Relaxed point defects in NbMg2N3 (P21/c)

Each is one defect in a periodic cell, named by the atoms that it adds and removes. Nearby atoms may have rearranged, and its site needn't be the most stable one. Unless it was free, the lattice is the bulk crystal's, which may come from another functional.

One N vacancy (Mg32N47Nb16), relaxed in r2SCAN:
95
Lattice="10.734 0 0.0057 7.1143 0 10.1429 -10.6714 -9.2842 -15.2143" pbc="T T T"
N -9.787 -9.255 -14.012
N -4.432 -9.274 -14.017
Mg -6.192 -9.283 -12.669
Mg -8.837 -7.767 -12.641
Mg -3.484 -7.784 -12.634
N -5.379 -7.684 -11.394
N 0.011 -7.672 -11.397
Mg 0.939 -9.265 -10.128
Mg -4.388 -6.162 -10.092
Mg 0.989 -6.161 -10.091
Nb -1.758 -7.714 -9.95
Nb 3.648 -7.745 -9.943
N -6.234 -9.263 -8.935
N -0.876 -9.266 -8.945
N -3.43 -7.696 -8.881
N 1.943 -7.695 -8.88
N -0.906 -6.258 -8.863
N 4.45 -6.261 -8.846
Mg -5.274 -7.776 -7.563
Mg 0.076 -7.771 -7.566
Mg 0.051 -4.666 -7.611
Nb -2.634 -6.177 -7.419
Nb 2.787 -6.222 -7.422
N -4.33 -6.237 -6.357
N -1.767 -4.679 -6.398
N 3.594 -4.674 -6.41
N -1.826 -7.676 -6.316
N 3.558 -7.671 -6.318
N 1.045 -6.26 -6.334
Mg 4.52 -9.266 -5.056
Mg 7.171 -4.674 -5.072
Mg 1.829 -4.636 -5.073
Mg 4.473 -3.129 -5.101
Mg 4.556 -6.167 -5.032
Mg -0.84 -6.15 -5.017
Nb 7.242 -7.756 -4.905
Nb 1.798 -7.667 -4.902
N 0.131 -7.687 -3.806
N 5.506 -7.68 -3.801
N 2.65 -6.255 -3.786
N 8.008 -6.25 -3.783
N 2.602 -3.047 -3.784
N 0.035 -4.61 -3.728
N 5.425 -4.61 -3.736
Nb 0.885 -3.067 -2.731
Nb 6.077 -3.158 -2.568
Mg 3.559 -4.687 -2.537
Mg 8.985 -4.694 -2.484
Nb 6.307 -6.269 -2.368
Nb 0.927 -6.206 -2.327
N 7.143 -4.64 -1.381
N 4.597 -6.255 -1.271
N -0.776 -6.238 -1.272
N 1.783 -4.687 -1.328
N -0.829 -3.031 -1.285
N 4.56 -3.035 -1.286
N 1.7 -1.61 -1.251
N 7.078 -1.579 -1.225
Nb -0.01 -1.591 -0.173
Nb 5.426 -1.453 -0.117
Mg 5.377 -4.657 0.022
Mg 0.016 -4.647 0.01
Mg 2.661 -3.129 -0.029
Mg 8.019 -3.122 -0.042
Mg 2.697 -0.015 0.004
N 8.972 -4.614 1.339
N 6.168 -3.051 1.289
N 11.53 -3.045 1.287
N 3.644 -1.611 1.277
N 9.025 -1.614 1.265
N 3.613 -4.618 1.353
Nb 4.482 -3.058 2.353
Nb 9.799 -3.105 2.361
Mg 1.795 -4.636 2.537
Mg 7.146 -1.525 2.51
Mg 12.47 -1.521 2.49
Mg 9.843 -0.009 2.534
N 2.746 -3.044 3.83
N 8.132 -3.036 3.788
N 5.243 -1.634 3.846
N 10.637 -1.587 3.829
N 8.071 -0.036 3.883
N 13.43 -0.019 3.888
Nb 3.482 -1.544 4.875
Nb 8.967 -1.538 4.899
Mg 6.3 -3.137 4.964
Mg 6.241 -0.035 5.08
N 7.179 -1.624 6.334
N 12.618 -1.642 6.333
Mg 10.657 -1.509 7.586
Mg 16.007 -1.504 7.6
Mg 8.024 -0.005 7.618
Mg 13.402 -0.026 7.606
N 11.621 -0.033 8.953
N 17.003 -0.023 8.97
